Relaxed structures from a DFT study of Ru(cyclo[C(CH(CH3)2)CHCHC(CH2)CHCH]) adsorbed on Ru(0001)

They can include metastable forms and reference structures, such as a clean host or a free molecule. Learned potentials proposed many of the starting structures, and made any amorphous part.

A slab (C10H13Ru101), relaxed in rev-vdW-DF2 with the first 50 atoms held:
124
Lattice="13.5531 0 0 -6.7765 11.7373 0 0 0 25" pbc="T T F"
Ru 0 1.565 6
Ru 2.711 1.565 6
Ru 5.421 1.565 6
Ru 8.132 1.565 6
Ru 10.842 1.565 6
Ru -1.355 3.912 6
Ru 1.355 3.912 6
Ru 4.066 3.912 6
Ru 6.777 3.912 6
Ru 9.487 3.912 6
Ru -2.711 6.26 6
Ru 0 6.26 6
Ru 2.711 6.26 6
Ru 5.421 6.26 6
Ru 8.132 6.26 6
Ru -4.066 8.607 6
Ru -1.355 8.607 6
Ru 1.355 8.607 6
Ru 4.066 8.607 6
Ru 6.776 8.607 6
Ru -5.421 10.955 6
Ru -2.711 10.955 6
Ru 0 10.955 6
Ru 2.711 10.955 6
Ru 5.421 10.955 6
Ru 1.355 0.782 8.138
Ru 4.066 0.782 8.138
Ru 6.777 0.782 8.138
Ru 9.487 0.782 8.138
Ru 12.198 0.782 8.138
Ru 0 3.13 8.138
Ru 2.711 3.13 8.138
Ru 5.421 3.13 8.138
Ru 8.132 3.13 8.138
Ru 10.843 3.13 8.138
Ru -1.355 5.477 8.138
Ru 1.355 5.477 8.138
Ru 4.066 5.477 8.138
Ru 6.777 5.477 8.138
Ru 9.487 5.477 8.138
Ru -2.711 7.825 8.138
Ru 0 7.825 8.138
Ru 2.711 7.825 8.138
Ru 5.421 7.825 8.138
Ru 8.132 7.825 8.138
Ru -4.066 10.172 8.138
Ru -1.355 10.172 8.138
Ru 1.355 10.172 8.138
Ru 4.066 10.172 8.138
Ru 6.777 10.172 8.138
Ru -0.005 10.953 10.239
Ru -0.006 1.564 10.274
Ru 2.71 1.565 10.283
Ru 5.412 1.567 10.271
Ru 8.137 1.558 10.276
Ru 10.836 1.56 10.298
Ru -1.355 3.908 10.276
Ru 1.354 3.91 10.28
Ru 4.063 3.916 10.276
Ru 6.766 3.916 10.267
Ru 9.478 3.922 10.267
Ru -2.715 6.258 10.272
Ru 0.001 6.26 10.28
Ru 2.714 6.256 10.275
Ru 5.422 6.261 10.275
Ru 8.129 6.267 10.267
Ru -4.07 8.608 10.273
Ru -1.349 8.61 10.277
Ru 1.352 8.598 10.273
Ru 4.064 8.601 10.267
Ru 6.781 8.601 10.272
Ru 5.423 10.946 10.266
Ru -5.42 10.951 10.272
Ru -2.707 10.956 10.274
Ru 2.708 10.962 10.278
Ru 1.356 0.772 12.342
Ru 4.031 0.812 12.348
Ru 2.71 3.125 12.341
Ru 5.404 3.171 12.329
Ru 8.108 3.184 12.323
Ru -1.357 5.471 12.336
Ru 1.352 5.475 12.341
Ru 4.064 5.476 12.342
Ru 6.782 5.481 12.34
Ru 9.484 5.473 12.337
Ru -2.724 7.818 12.343
Ru 0.023 7.777 12.344
Ru 2.738 7.789 12.329
Ru 5.428 7.825 12.339
Ru 8.123 7.825 12.342
Ru 4.101 10.127 12.326
Ru -4.092 10.171 12.331
Ru 6.782 10.17 12.342
Ru 9.424 0.745 12.415
Ru 12.317 0.704 12.408
Ru 6.772 0.829 12.362
Ru 0.008 3.134 12.363
Ru 10.835 3.266 12.404
Ru 1.389 10.143 12.367
Ru -1.374 10.16 12.383
Ru 11.026 1.675 14.141
C 5.71 0.027 14.383
H -2.888 7.951 14.447
C 0.162 9.642 14.43
C 6.946 0.766 14.515
C -1.131 10.309 14.512
C 1.415 10.352 14.525
C 8.215 0.066 14.604
H 4.795 0.573 14.668
H 0.196 8.579 14.714
H 6.896 1.781 14.919
H 2.277 9.81 14.924
C 9.409 0.757 15.126
H -3.153 10.287 15.182
C -2.446 8.279 15.421
C -2.207 9.781 15.466
H -1.538 7.685 15.598
H 10.044 0.071 15.724
H 9.131 1.659 15.709
H -3.198 7.986 16.17
C -1.847 10.201 16.905
H -1.704 11.289 16.983
H -0.914 9.711 17.229
H -2.644 9.91 17.604

A slab (C10H13Ru101), relaxed in rev-vdW-DF2 with the first 50 atoms held:
124
Lattice="13.5531 0 0 -6.7765 11.7373 0 0 0 25" pbc="T T F"
Ru 0 1.565 6
Ru 2.711 1.565 6
Ru 5.421 1.565 6
Ru 8.132 1.565 6
Ru 10.842 1.565 6
Ru -1.355 3.912 6
Ru 1.355 3.912 6
Ru 4.066 3.912 6
Ru 6.777 3.912 6
Ru 9.487 3.912 6
Ru -2.711 6.26 6
Ru 0 6.26 6
Ru 2.711 6.26 6
Ru 5.421 6.26 6
Ru 8.132 6.26 6
Ru -4.066 8.607 6
Ru -1.355 8.607 6
Ru 1.355 8.607 6
Ru 4.066 8.607 6
Ru 6.776 8.607 6
Ru -5.421 10.955 6
Ru -2.711 10.955 6
Ru 0 10.955 6
Ru 2.711 10.955 6
Ru 5.421 10.955 6
Ru 1.355 0.782 8.138
Ru 4.066 0.782 8.138
Ru 6.777 0.782 8.138
Ru 9.487 0.782 8.138
Ru 12.198 0.782 8.138
Ru 0 3.13 8.138
Ru 2.711 3.13 8.138
Ru 5.421 3.13 8.138
Ru 8.132 3.13 8.138
Ru 10.843 3.13 8.138
Ru -1.355 5.477 8.138
Ru 1.355 5.477 8.138
Ru 4.066 5.477 8.138
Ru 6.777 5.477 8.138
Ru 9.487 5.477 8.138
Ru -2.711 7.825 8.138
Ru 0 7.825 8.138
Ru 2.711 7.825 8.138
Ru 5.421 7.825 8.138
Ru 8.132 7.825 8.138
Ru -4.066 10.172 8.138
Ru -1.355 10.172 8.138
Ru 1.355 10.172 8.138
Ru 4.066 10.172 8.138
Ru 6.777 10.172 8.138
Ru 8.118 1.575 10.247
Ru 0.003 1.565 10.266
Ru 2.714 1.564 10.266
Ru 5.417 1.563 10.27
Ru 10.841 1.567 10.284
Ru -1.36 3.908 10.277
Ru 1.354 3.914 10.289
Ru 4.065 3.904 10.274
Ru 6.772 3.914 10.275
Ru 9.482 3.915 10.271
Ru -2.715 6.258 10.267
Ru -0.003 6.263 10.278
Ru 2.709 6.266 10.274
Ru 5.42 6.258 10.277
Ru 8.13 6.263 10.267
Ru -4.068 8.602 10.273
Ru -1.355 8.605 10.28
Ru 1.352 8.596 10.267
Ru 4.071 8.612 10.27
Ru 6.78 8.597 10.277
Ru -5.417 10.95 10.27
Ru -2.714 10.954 10.278
Ru 0 10.952 10.265
Ru 2.706 10.952 10.261
Ru 5.426 10.957 10.278
Ru 1.366 0.778 12.341
Ru 4.066 0.776 12.341
Ru 6.764 0.802 12.325
Ru 9.355 0.753 12.346
Ru -0.005 3.129 12.35
Ru 2.709 3.104 12.331
Ru 5.429 3.115 12.338
Ru 8.115 3.142 12.344
Ru 1.342 5.436 12.337
Ru 4.084 5.423 12.33
Ru -1.361 5.474 12.338
Ru 6.784 5.471 12.336
Ru 9.481 5.489 12.342
Ru -2.711 7.83 12.337
Ru 5.461 7.799 12.336
Ru 8.13 7.822 12.348
Ru -4.06 10.159 12.339
Ru -1.387 10.193 12.326
Ru 6.826 10.159 12.339
Ru 12.365 0.711 12.393
Ru 10.83 3.286 12.402
Ru -0.06 7.817 12.359
Ru 2.724 7.765 12.433
Ru 1.339 10.178 12.392
Ru 4.098 10.154 12.408
Ru 10.817 1.393 14.036
C 1.367 8.673 14.366
C 3.755 8.207 14.485
H 3.957 5.35 14.616
H 1.404 5.772 14.554
C 2.419 7.685 14.563
H 0.333 8.328 14.571
C 4.027 9.632 14.599
C 1.597 10.094 14.577
H 4.589 7.542 14.744
C 2.947 10.542 14.864
H 5.012 9.905 14.99
H 0.774 10.679 14.999
C 2.088 6.355 15.236
C 9.982 0.08 15.504
C 3.313 5.494 15.513
H 3.011 4.486 15.833
H 9.096 0.562 15.939
H 10.839 0.051 16.201
H 3.947 5.936 16.298
H 0.334 7.073 16.356
C 1.297 6.575 16.535
H 1.09 5.609 17.018
H 1.88 7.194 17.237

A slab (C10H13Ru101), relaxed in rev-vdW-DF2 with the first 50 atoms held:
124
Lattice="13.5531 0 0 -6.7765 11.7373 0 0 0 25" pbc="T T F"
Ru 0 1.565 6
Ru 2.711 1.565 6
Ru 5.421 1.565 6
Ru 8.132 1.565 6
Ru 10.842 1.565 6
Ru -1.355 3.912 6
Ru 1.355 3.912 6
Ru 4.066 3.912 6
Ru 6.777 3.912 6
Ru 9.487 3.912 6
Ru -2.711 6.26 6
Ru 0 6.26 6
Ru 2.711 6.26 6
Ru 5.421 6.26 6
Ru 8.132 6.26 6
Ru -4.066 8.607 6
Ru -1.355 8.607 6
Ru 1.355 8.607 6
Ru 4.066 8.607 6
Ru 6.776 8.607 6
Ru -5.421 10.955 6
Ru -2.711 10.955 6
Ru 0 10.955 6
Ru 2.711 10.955 6
Ru 5.421 10.955 6
Ru 1.355 0.782 8.138
Ru 4.066 0.782 8.138
Ru 6.777 0.782 8.138
Ru 9.487 0.782 8.138
Ru 12.198 0.782 8.138
Ru 0 3.13 8.138
Ru 2.711 3.13 8.138
Ru 5.421 3.13 8.138
Ru 8.132 3.13 8.138
Ru 10.843 3.13 8.138
Ru -1.355 5.477 8.138
Ru 1.355 5.477 8.138
Ru 4.066 5.477 8.138
Ru 6.777 5.477 8.138
Ru 9.487 5.477 8.138
Ru -2.711 7.825 8.138
Ru 0 7.825 8.138
Ru 2.711 7.825 8.138
Ru 5.421 7.825 8.138
Ru 8.132 7.825 8.138
Ru -4.066 10.172 8.138
Ru -1.355 10.172 8.138
Ru 1.355 10.172 8.138
Ru 4.066 10.172 8.138
Ru 6.777 10.172 8.138
Ru -0.001 1.567 10.268
Ru 2.715 1.565 10.267
Ru 5.421 1.564 10.276
Ru 8.131 1.567 10.269
Ru 10.841 1.569 10.284
Ru -1.364 3.904 10.275
Ru 1.352 3.913 10.287
Ru 4.064 3.904 10.277
Ru 6.77 3.912 10.274
Ru 9.476 3.919 10.261
Ru -2.717 6.262 10.264
Ru 0 6.265 10.277
Ru 2.708 6.264 10.275
Ru 5.421 6.257 10.28
Ru 8.13 6.263 10.268
Ru -4.067 8.604 10.274
Ru -1.357 8.604 10.279
Ru 1.352 8.593 10.262
Ru 4.072 8.601 10.261
Ru 6.779 8.6 10.277
Ru -5.42 10.95 10.271
Ru -2.715 10.956 10.277
Ru -0.004 10.955 10.262
Ru 2.704 10.963 10.267
Ru 5.425 10.951 10.267
Ru 1.37 0.775 12.338
Ru 4.072 0.778 12.342
Ru 6.78 0.801 12.325
Ru 2.704 3.107 12.333
Ru 5.427 3.115 12.34
Ru 8.111 3.145 12.34
Ru 1.338 5.431 12.337
Ru 4.074 5.426 12.333
Ru -1.356 5.484 12.337
Ru 6.786 5.474 12.337
Ru 9.485 5.479 12.338
Ru -2.707 7.829 12.338
Ru 5.467 7.795 12.342
Ru 8.127 7.825 12.347
Ru -4.061 10.161 12.34
Ru -1.389 10.193 12.324
Ru 6.814 10.176 12.334
Ru 12.348 0.709 12.407
Ru 9.419 0.78 12.377
Ru -0.011 3.136 12.366
Ru 10.819 3.287 12.398
Ru -0.055 7.816 12.359
Ru 2.72 7.771 12.433
Ru 1.332 10.185 12.361
Ru 4.09 10.152 12.367
Ru 11.087 1.637 14.119
C 1.4 8.686 14.366
C 3.808 8.325 14.467
C 1.575 10.122 14.519
H 4.038 5.418 14.569
C 2.493 7.749 14.572
H 0.385 8.305 14.593
C 4.027 9.76 14.552
H 1.484 5.854 14.694
H 4.668 7.695 14.737
C 2.915 10.652 14.688
H 4.995 10.091 14.938
H 0.747 10.694 14.946
C 9.896 0.281 15.191
C 2.218 6.439 15.306
C 3.459 5.58 15.509
H 8.973 0.752 15.558
H 3.182 4.58 15.87
H 10.686 0.293 15.985
H 4.154 6.034 16.233
H 0.588 7.233 16.554
C 1.55 6.713 16.665
H 1.361 5.765 17.19
H 2.206 7.332 17.297

A slab (C10H13Ru101), relaxed in rev-vdW-DF2 with the first 50 atoms held:
124
Lattice="13.5531 0 0 -6.7765 11.7373 0 0 0 25" pbc="T T F"
Ru 0 1.565 6
Ru 2.711 1.565 6
Ru 5.421 1.565 6
Ru 8.132 1.565 6
Ru 10.842 1.565 6
Ru -1.355 3.912 6
Ru 1.355 3.912 6
Ru 4.066 3.912 6
Ru 6.777 3.912 6
Ru 9.487 3.912 6
Ru -2.711 6.26 6
Ru 0 6.26 6
Ru 2.711 6.26 6
Ru 5.421 6.26 6
Ru 8.132 6.26 6
Ru -4.066 8.607 6
Ru -1.355 8.607 6
Ru 1.355 8.607 6
Ru 4.066 8.607 6
Ru 6.776 8.607 6
Ru -5.421 10.955 6
Ru -2.711 10.955 6
Ru 0 10.955 6
Ru 2.711 10.955 6
Ru 5.421 10.955 6
Ru 1.355 0.782 8.138
Ru 4.066 0.782 8.138
Ru 6.777 0.782 8.138
Ru 9.487 0.782 8.138
Ru 12.198 0.782 8.138
Ru 0 3.13 8.138
Ru 2.711 3.13 8.138
Ru 5.421 3.13 8.138
Ru 8.132 3.13 8.138
Ru 10.843 3.13 8.138
Ru -1.355 5.477 8.138
Ru 1.355 5.477 8.138
Ru 4.066 5.477 8.138
Ru 6.777 5.477 8.138
Ru 9.487 5.477 8.138
Ru -2.711 7.825 8.138
Ru 0 7.825 8.138
Ru 2.711 7.825 8.138
Ru 5.421 7.825 8.138
Ru 8.132 7.825 8.138
Ru -4.066 10.172 8.138
Ru -1.355 10.172 8.138
Ru 1.355 10.172 8.138
Ru 4.066 10.172 8.138
Ru 6.777 10.172 8.138
Ru -1.356 3.891 10.233
Ru -0.001 1.562 10.272
Ru 2.71 1.563 10.285
Ru 5.427 1.567 10.279
Ru 8.135 1.57 10.276
Ru 10.835 1.562 10.277
Ru 1.359 3.909 10.269
Ru 4.069 3.914 10.272
Ru 6.78 3.913 10.271
Ru 9.493 3.922 10.277
Ru -2.708 6.26 10.276
Ru -0.005 6.255 10.272
Ru 2.715 6.265 10.257
Ru 5.418 6.263 10.277
Ru 8.146 6.264 10.291
Ru -4.086 8.621 10.253
Ru -1.361 8.611 10.287
Ru 1.358 8.604 10.287
Ru 4.069 8.607 10.273
Ru 6.767 8.609 10.283
Ru -5.422 10.961 10.271
Ru -2.712 10.962 10.269
Ru 0.009 10.96 10.276
Ru 2.706 10.952 10.27
Ru 5.419 10.959 10.28
Ru 1.351 0.791 12.343
Ru 4.073 0.789 12.338
Ru 6.784 0.793 12.345
Ru 9.484 0.782 12.342
Ru 12.2 0.781 12.339
Ru -0.032 3.103 12.324
Ru 2.724 3.082 12.35
Ru 5.456 3.098 12.332
Ru 8.15 3.139 12.339
Ru 10.84 3.116 12.338
Ru 6.814 5.475 12.345
Ru 8.129 7.843 12.334
Ru 5.441 7.869 12.338
Ru -4.065 10.174 12.337
Ru -1.342 10.21 12.34
Ru 1.338 10.189 12.336
Ru 4.065 10.207 12.335
Ru 6.776 10.18 12.34
Ru -1.299 5.374 12.389
Ru 1.332 5.437 12.363
Ru 4.102 5.456 12.395
Ru 9.472 5.474 12.375
Ru 2.715 7.843 12.407
Ru -0.048 7.856 12.394
Ru -2.745 7.975 12.385
Ru -1.854 6.693 14.182
C 2.761 4.794 14.356
H 6.918 5.405 14.444
C 1.429 5.328 14.523
C 3.946 5.62 14.529
C 3.697 7.058 14.476
H 2.876 3.724 14.617
C 2.368 7.621 14.565
C 1.213 6.741 14.666
H 4.516 7.717 14.791
H 0.653 4.651 14.892
H 2.268 8.627 14.982
H 5.109 3.981 15.226
C -0.086 7.212 15.188
C 6.385 5.688 15.387
C 5.005 5.056 15.479
H 6.374 6.785 15.454
H -0.077 8.27 15.488
H -0.412 6.573 16.051
H 7.042 5.303 16.182
C 4.475 5.165 16.922
H 3.487 4.691 17.022
H 4.379 6.221 17.221
H 5.163 4.673 17.625
